Relaxed structures from a DFT study of an N vacancy near the interface of Si3N4 on the polar faces of Al0.25Ga0.75N

They can include metastable forms and reference structures, such as a clean host or a free molecule. Learned potentials proposed many of the starting structures, and made any amorphous part.

A periodic cell (Al40Ga110H42N291Si100, charge +1), relaxed in HSE06:
583
Lattice="11.0371 11.4701 0 -11.9201 11.4701 0 -0.3003 -0.2072 23.7841" pbc="T T T"
H 7.231 10.405 0.088
N -1.72 12.666 0.465
N 9.729 12.664 0.459
N -0.413 18.108 0.545
N 6.295 13.206 0.609
N -2.355 4.34 0.67
N -2.754 15.879 0.666
N -5.836 16.516 0.743
N 0.747 3.5 0.8
N -0.061 6.607 0.768
N 2.13 8.924 0.842
N -0.928 9.667 0.847
N -7.164 11.07 0.756
N -4.936 13.456 0.799
N -8.102 14.192 0.797
N 0.283 15.001 0.845
N 5.63 16.461 0.828
N 1.68 20.375 0.842
N -1.349 21.146 0.83
N -3.195 7.356 0.922
N -6.253 8.029 0.923
N 5.248 8.084 0.89
N 4.454 11.244 0.926
N -10.294 11.89 0.931
N 3.321 14.226 0.871
N -3.609 18.835 0.924
N 3.084 5.83 0.986
N -4.015 10.414 0.983
N 1.204 11.895 0.975
N 2.639 17.284 0.975
N 7.499 10.415 1.062
Ga 8.261 13.901 1.143
Ga -3.183 13.965 1.233
Al 0.405 1.686 1.341
Al -2.237 10.966 1.311
Al 9.281 10.953 1.341
Ga -1.775 19.327 1.35
Ga 2.564 4.1 1.435
Ga -0.557 4.79 1.438
Al 4.754 6.294 1.445
Ga 1.778 7.073 1.421
Ga -1.396 7.878 1.437
Ga 3.917 9.422 1.412
Al 0.828 10.195 1.425
Ga -5.384 11.747 1.418
Ga -8.559 12.366 1.405
Al -0.044 13.149 1.363
Ga 5.159 14.646 1.413
Ga -6.248 14.668 1.378
Ga -0.989 16.351 1.403
Ga -4.093 17.033 1.443
Ga 1.335 18.536 1.384
Al 0.404 21.664 1.417
Ga -3.652 5.555 1.458
Ga -4.51 8.629 1.53
Ga -7.582 9.334 1.493
Ga 2.911 12.388 1.486
Ga 2.081 15.599 1.503
Al 4.298 17.737 1.485
Ga 7.001 8.611 1.555
Ga 6.177 11.629 1.775
N -2.262 10.937 3.23
N 8.273 13.945 3.162
N -3.134 13.988 3.242
N 0.336 1.752 3.259
N -0.541 4.809 3.337
N 0.849 10.08 3.335
N 9.23 10.923 3.254
N -0.094 13.23 3.278
N -6.269 14.799 3.338
N 5.22 14.758 3.349
N -0.966 16.32 3.314
N -1.823 19.312 3.303
N 0.42 21.548 3.323
N 2.562 4.053 3.388
N -3.665 5.536 3.376
N 4.826 6.343 3.364
N 1.72 7.117 3.397
N -1.408 7.847 3.361
N -4.543 8.609 3.442
N -7.588 9.321 3.417
N 3.898 9.346 3.377
N -5.4 11.675 3.363
N -8.436 12.426 3.358
N 3.04 12.435 3.426
N 2.118 15.532 3.437
N -4.099 17.016 3.362
N 4.37 17.791 3.394
N 1.281 18.587 3.379
N 6.951 8.614 3.461
N 6.122 11.671 3.6
Ga -2.305 4.259 3.94
Al 3.037 5.827 3.908
Ga -10.239 11.919 3.908
Ga 1.226 11.919 3.934
Ga -1.836 12.712 3.938
Ga 9.638 12.708 3.926
Ga -4.931 13.487 3.913
Al 2.584 17.307 3.947
Ga -1.359 21.11 3.946
Ga 0.801 3.507 3.971
Ga -0.052 6.594 3.998
Ga -3.177 7.338 4.003
Al -6.272 8.08 4.017
Al 5.204 8.093 4.006
Al 2.14 8.864 3.99
Ga -0.942 9.658 3.95
Ga -4.036 10.432 3.964
Ga -7.142 11.146 4.024
Ga 6.549 13.508 4.032
Ga -8.025 14.226 3.971
Ga 3.44 14.229 4.022
Ga 0.342 14.991 3.984
Ga -2.726 15.753 3.953
Al -5.84 16.53 3.966
Al 5.634 16.519 3.978
Ga -0.481 18.077 4.005
Ga -3.591 18.8 3.989
Al 1.695 20.327 4
Ga 7.505 10.387 4.068
Ga 4.304 11.133 4.09
N 2.998 5.837 5.834
N -5.815 16.513 5.848
N -1.397 1.228 5.88
N 0.772 3.535 5.917
N -2.241 4.277 5.887
N -0.041 6.548 5.942
N -3.16 7.349 5.928
N -6.293 8.125 5.893
N 5.188 8.136 5.888
N -9.319 8.851 5.899
N 2.167 8.856 5.892
N -0.948 9.653 5.892
N -4.062 10.45 5.913
N -10.233 11.928 5.88
N 1.245 11.934 5.902
N -1.83 12.697 5.888
N -4.936 13.428 5.886
N -8.028 14.217 5.912
N 0.325 15.014 5.932
N -2.672 15.769 5.899
N 5.653 16.5 5.859
N 2.549 17.314 5.865
N -3.587 18.826 5.92
N -1.383 21.119 5.891
N 7.436 10.439 5.985
N -7.116 11.127 5.973
N 4.358 11.128 6.023
N 6.543 13.441 5.961
N 3.45 14.225 5.952
N -0.478 18.028 5.95
Ga -2.712 2.495 6.549
Ga 2.569 4.047 6.511
Al -0.504 4.79 6.513
Ga -3.615 5.543 6.5
Ga -6.71 6.319 6.523
Ga 4.77 6.319 6.504
Al 1.719 7.09 6.473
Ga -1.375 7.869 6.528
Ga -4.512 8.643 6.509
Ga 6.971 8.626 6.532
Al -7.588 9.364 6.521
Al 3.89 9.359 6.54
Ga 0.829 10.146 6.548
Ga -2.276 10.918 6.541
Al -5.377 11.682 6.519
Ga -3.164 13.967 6.508
Ga -6.255 14.727 6.519
Ga 2.116 15.524 6.541
Al -0.945 16.272 6.533
Ga -4.051 17.022 6.499
Al 1.274 18.566 6.503
Ga -1.81 19.342 6.546
Ga 0.38 1.732 6.552
Ga -10.644 10.145 6.553
Ga 9.225 10.917 6.572
Al 6.104 11.676 6.56
Ga -8.471 12.433 6.551
Ga 2.999 12.438 6.587
Ga -0.068 13.207 6.565
Ga 5.213 14.737 6.577
N -0.494 4.779 8.406
N -3.656 5.54 8.431
N 1.726 7.091 8.36
N -4.538 8.622 8.447
N -7.56 9.325 8.408
N 3.928 9.326 8.422
N -5.385 11.683 8.422
N -3.163 13.972 8.447
N -0.932 16.261 8.426
N -4.094 17.022 8.432
N 1.281 18.565 8.389
N 0.413 1.693 8.52
N -2.72 2.495 8.476
N 2.611 4.002 8.467
N -6.653 6.309 8.479
N 4.829 6.312 8.46
N -1.38 7.906 8.465
N 6.947 8.621 8.466
N -10.633 10.187 8.521
N 0.846 10.191 8.512
N -2.271 10.916 8.486
N 9.217 10.916 8.514
N 6.096 11.687 8.457
N -8.499 12.466 8.509
N 2.981 12.473 8.541
N -0.029 13.172 8.529
N -6.287 14.752 8.475
N 5.186 14.753 8.521
N 2.165 15.476 8.496
N -1.815 19.381 8.482
Ga -2.281 4.306 9.039
Ga -0.041 6.595 8.999
Ga -3.172 7.349 9.007
Al -6.261 8.087 9.027
Al 5.225 8.081 9.03
Ga -2.725 15.778 9.031
Al -5.814 16.5 9.043
Ga -0.482 18.072 9.035
Ga -3.604 18.823 9.025
Ga -1.387 1.235 9.13
Ga 0.843 3.509 9.118
Al -5.373 5.032 9.069
Ga 3.024 5.81 9.068
Ga -9.325 8.856 9.115
Ga 2.153 8.852 9.09
Ga -4.053 10.405 9.074
Ga 7.43 10.408 9.1
Ga -7.168 11.13 9.053
Ga 4.311 11.134 9.078
Ga -1.836 12.705 9.106
Ga -4.938 13.465 9.077
Ga 6.54 13.468 9.119
Al -8.02 14.221 9.082
Al 3.45 14.228 9.126
Ga 0.395 14.985 9.14
Ga 2.576 17.284 9.099
Ga -0.923 9.692 9.171
Al -10.2 11.92 9.16
Al 1.271 11.924 9.166
Ga -1.357 21.162 9.205
N -0.017 6.635 10.917
N -3.144 7.365 10.911
N -6.272 8.081 10.911
N 5.22 8.075 10.91
N -5.791 16.466 10.937
N -3.573 18.847 10.929
N -2.281 4.307 10.955
N -5.347 4.999 10.958
N 2.971 5.836 11.012
N 2.185 8.806 11.045
N -4.041 10.402 11.032
N -7.208 11.041 10.991
N 4.273 11.05 11.017
N -1.852 12.765 11.047
N -4.874 13.444 11.043
N -8.007 14.222 10.974
N 3.46 14.236 11.021
N -2.727 15.784 10.954
N 2.52 17.311 11.043
N -0.462 18.111 10.957
N -1.407 1.297 11.066
N 0.827 3.487 11.113
N -9.302 8.804 11.08
N 7.434 10.416 11.062
N -10.226 11.916 11.079
N 1.244 11.926 11.081
N 6.601 13.454 11.088
N 0.374 14.967 11.135
N -0.92 9.754 11.179
N -1.361 21.225 11.22
Ga -0.504 4.859 11.509
Ga 4.782 6.265 11.55
Ga -4.497 8.588 11.548
Ga -0.957 16.336 11.533
Al 0.364 1.7 11.642
Al -2.684 2.583 11.605
Ga -3.61 5.609 11.599
Ga -6.697 6.271 11.557
Al 1.672 7.072 11.625
Ga -1.385 7.898 11.557
Ga 6.989 8.595 11.559
Al -7.551 9.263 11.598
Al 3.932 9.261 11.574
Ga -5.446 11.63 11.568
Ga 6.027 11.64 11.616
Al -0.091 13.177 11.645
Al -3.133 14.047 11.572
Ga -6.245 14.686 11.602
Ga 5.226 14.702 11.645
Ga -4.062 17.089 11.585
Ga -1.823 19.37 11.614
Ga 2.619 4.046 11.743
Ga -2.343 11.021 11.739
Ga -8.436 12.431 11.689
Ga 3.029 12.433 11.717
Al 1.224 18.541 11.683
Ga 0.943 10.116 11.825
Ga 9.136 11.031 11.771
Ga 2.157 15.529 11.791
Ga -10.533 10.118 11.871
H 0.258 1.457 13.214
H -0.209 12.971 13.225
H -8.198 12.586 13.271
H 3.247 12.584 13.297
N -2.511 2.963 13.409
N -0.662 5.209 13.421
N -1.497 7.823 13.441
N -4.505 8.266 13.43
N 6.986 8.289 13.443
N -5.796 11.484 13.398
N -2.977 14.419 13.38
N -3.387 5.755 13.514
N -6.475 6.104 13.451
N 5.015 6.099 13.451
N 1.397 7.185 13.482
N -7.425 8.687 13.548
N 4.075 8.698 13.511
N 5.67 11.523 13.456
N -1.134 16.675 13.46
N -3.85 17.244 13.502
N -1.938 19.289 13.506
N 3.007 4.221 13.607
N 0.938 18.624 13.556
N -6.314 14.585 13.7
N 2.495 15.758 13.668
N -9.906 9.829 13.817
N 1.585 9.869 13.751
N -2.883 11.474 13.787
N 8.596 11.498 13.825
N 5.13 14.628 13.759
H 0.006 4.549 13.855
H -7.221 9.618 13.941
H 4.286 9.629 13.901
H -5.341 14.831 13.909
Si -2.776 16.039 13.932
H -0.469 16.011 13.882
Si -2.284 4.58 13.964
Si -0.211 6.858 14.036
Si -3.082 7.409 13.977
Si -5.993 7.613 14.033
Si 5.502 7.615 14.018
H 6.097 14.902 13.963
Si -3.532 18.888 14.015
Si -0.67 18.314 14.124
H 0.462 2.621 14.229
Si 2.391 8.373 14.235
Si -7.327 16.087 14.182
Si 4.091 16.14 14.224
H -2.138 10.986 14.338
H 0.002 14.134 14.309
Si 1.939 19.813 14.311
H 9.333 10.999 14.375
Si -6.276 12.809 14.424
Si -4.502 11.179 14.466
Si 6.981 11.229 14.509
Si 5.198 12.858 14.481
Si -3.068 13.191 14.554
Si 8.434 13.225 14.6
N 0.578 3.373 14.915
Si 2.188 3.884 15.049
Si 0.906 10.661 15.033
N 0.1 14.874 15.013
Si -10.583 10.585 15.121
N -4.641 12.845 15.14
Si 1.718 15.394 15.133
N 6.847 12.891 15.181
N -10.376 12.254 15.396
N 1.096 12.324 15.377
N -0.797 10.682 15.475
N -1.247 22.115 15.537
N -2.154 4.342 15.63
N -2.731 15.787 15.599
N -5.791 7.651 15.742
N 5.721 7.671 15.729
N -3.01 7.858 15.674
N -7.225 11.946 15.726
N -8.568 14.217 15.736
N 2.923 14.245 15.729
N -3.47 19.345 15.727
N -1.332 1.847 15.785
N -0.37 6.811 15.765
N -4.88 10.163 15.758
N 6.625 10.227 15.824
N 4.235 11.995 15.8
N -1.823 13.313 15.77
N 2.835 8.084 15.912
N -7.167 16.25 15.917
N -0.861 18.262 15.879
Si -0.763 3.454 16.036
N -8.668 8.039 15.998
Si -1.317 14.937 16.026
N 4.223 16.353 15.954
N 1.989 5.319 16.077
Si -0.532 12.292 16.12
Si -8.855 12.626 16.112
Si -0.081 0.793 16.151
Si 2.587 12.685 16.166
H -2.906 16.573 16.21
H -2.365 5.067 16.305
Si -4.436 8.573 16.269
Si 7.037 8.626 16.309
N 1.47 16.738 16.263
N 1.304 10.067 16.639
Si -1.672 7.525 16.679
Si -7.102 7.938 16.735
Si 4.383 7.913 16.684
Si -6.192 10.857 16.741
N -10.216 9.982 16.756
Si 5.282 10.904 16.776
Si -2.144 19.055 16.766
Si 3.428 5.368 16.917
Si 0.539 5.826 16.906
H -5.508 13.538 16.94
H 5.981 13.611 16.926
Si -7.38 14.798 16.854
Si 4.073 14.873 16.853
Si 0.015 17.229 17.013
Si -0.341 10.179 17.072
Si 2.959 16.908 17.061
Si -0.824 21.656 17.158
Si 2.547 9.21 17.269
N 4.282 9.579 17.309
N -0.089 4.194 17.399
Si -8.969 9.148 17.447
N -7.238 9.588 17.354
N -0.872 15.689 17.473
N -6.235 13.812 17.608
N 5.259 13.921 17.584
H -4.611 6.106 17.742
N -1.079 8.837 17.709
N 4.045 6.634 17.819
N -0.558 11.756 17.831
N -9.17 12.736 17.776
N 2.163 12.853 17.833
H -5.157 17.534 17.776
N -1.669 20.396 17.802
N -0.16 0.292 17.872
N -2.043 6.346 17.855
N -4.381 8.76 17.976
N 7.051 8.819 18.049
N -5.038 11.565 18.001
N -2.568 17.909 17.963
N 3.575 18.209 17.959
N 3.46 4.053 18.076
N 6.355 11.642 18.093
N 3.024 15.513 18.071
H -9.748 12.019 18.189
H 1.497 12.163 18.152
H -3.109 13.57 18.422
N 0.115 18.231 18.443
Si -3.473 5.898 18.677
Si -4.075 10.328 18.7
Si -9.257 14.143 18.747
Si -4.016 17.454 18.708
Si 7.315 10.405 18.771
Si 2.155 14.266 18.804
Si -0.673 6.473 18.924
N 2.196 8.882 18.929
Si -1.846 15.337 18.917
N -1.468 2.428 19.039
H -2.389 2.888 18.977
Si -0.198 3.638 19.026
Si -5.967 12.676 18.992
Si 5.512 12.916 19.009
N -2.257 13.643 18.972
N -9.359 8.822 19.189
N -3.566 15.872 19.201
Si -1.393 18.001 19.235
Si -1.104 0.767 19.277
N -3.246 4.39 19.302
N -2.446 10.597 19.288
Si -1.538 12.107 19.256
Si -1.295 9.208 19.403
N 8.923 10.723 19.381
N 1.146 2.704 19.538
Si 4.367 5.972 19.458
Si -4.925 8.106 19.543
Si -1.832 20.801 19.496
Si 6.442 8.128 19.565
Si 3.793 17.809 19.681
N -6.922 11.392 19.798
N 0.725 14.497 19.796
Si 1.12 18.736 19.785
N 0.003 5.191 19.854
N 4.899 7.591 19.916
N 4.528 11.691 19.885
N -6.427 16.202 19.943
N -1.031 16.469 19.944
N -8.203 13.781 20.035
N -3.871 6.909 20.078
N -1.362 7.651 20.058
N -6.547 7.944 20.103
Si 3.256 8.057 20.077
N -4.804 9.747 20.148
Si 1.758 10.092 20.149
N 3.161 13.973 20.144
N 4.891 16.49 20.117
N 2.074 17.339 20.125
N -4.448 18.373 20.144
N 6.468 9.769 20.245
N -5.501 13.829 20.249
N -2.048 19.273 20.177
Si -4.468 4.171 20.343
N 2.806 6.335 20.325
N 0.063 9.876 20.267
N 5.819 14.061 20.292
Si -4.788 15.405 20.279
Si -9.739 10.019 20.439
N -9.751 11.721 20.378
N -0.466 21.347 20.436
N 1.757 11.787 20.471
Si 0.631 16.14 20.476
Si -6.647 9.723 20.644
Si -8.14 12.176 20.643
Si -6.996 14.725 20.623
Si 3.301 12.427 20.748
Si 4.345 14.979 20.678
Si 1.147 1.546 20.848
Si 4.859 10.329 20.855
H -0.298 10.628 20.863
Si 0.659 13.072 20.915
N -0.448 0.885 21.04
Si 1.233 5.854 20.956
N -0.925 12.362 20.995
H -0.803 22.171 20.953
N 3.278 9.514 21.052
Si -2.638 7.367 21.227
Si -3.242 18.892 21.328
H 0.284 8.098 21.373
N 0.223 18.846 21.408
H -0.322 19.707 21.352
N -8.289 9.852 21.522
Si -4.131 10.071 21.727
N 0.664 7.285 21.839
Si 7.36 10.23 21.761
N 8.015 11.872 21.901
H 7.208 12.492 21.902
N -3.521 11.741 21.981
N -4.565 15.739 22.011
N -4.201 4.336 22.104
N -3.082 8.78 22.068
N 8.209 8.84 22.156
N -5.886 10.13 22.246
H -4.352 12.293 22.209
N 0.295 16.312 22.194
N -2.408 17.531 22.229
Si -1.587 1.304 22.34
N 1.697 2.366 22.284
N -1.965 6.012 22.27
H 5.496 6.107 22.319
N 5.696 10.679 22.35
N -7.832 12.395 22.32
N -7.372 15.09 22.256
N -1.343 3.072 22.352
N 0.788 4.974 22.401
N 3.671 12.556 22.416
Si -2.103 12.707 22.367
N 1.188 13.794 22.401
N -1.82 14.497 22.369
N 3.999 15.23 22.351
H -6.002 6.217 22.514
Si -0.634 17.729 22.505
Si -2.56 4.396 22.671
Si -2.971 15.875 22.677
Si 0.411 3.405 22.835
Si -0.312 6.259 22.809
Si -7.382 10.809 22.788
Si -6.136 16.2 22.773
Si -8.495 13.877 22.854
Si 2.892 14.012 22.935
Si -0.115 14.835 22.906
Si 5.295 16.277 22.86
Si 4.902 11.844 23.337
H 1.836 8.658 23.606
H -1.309 9.398 23.61
H 1.452 20.152 23.607
H -1.696 20.927 23.593
H -3.49 7.269 23.691
H -6.534 7.858 23.687
H 4.992 7.88 23.655
H -3.959 18.755 23.699
H -4.533 10.137 23.781
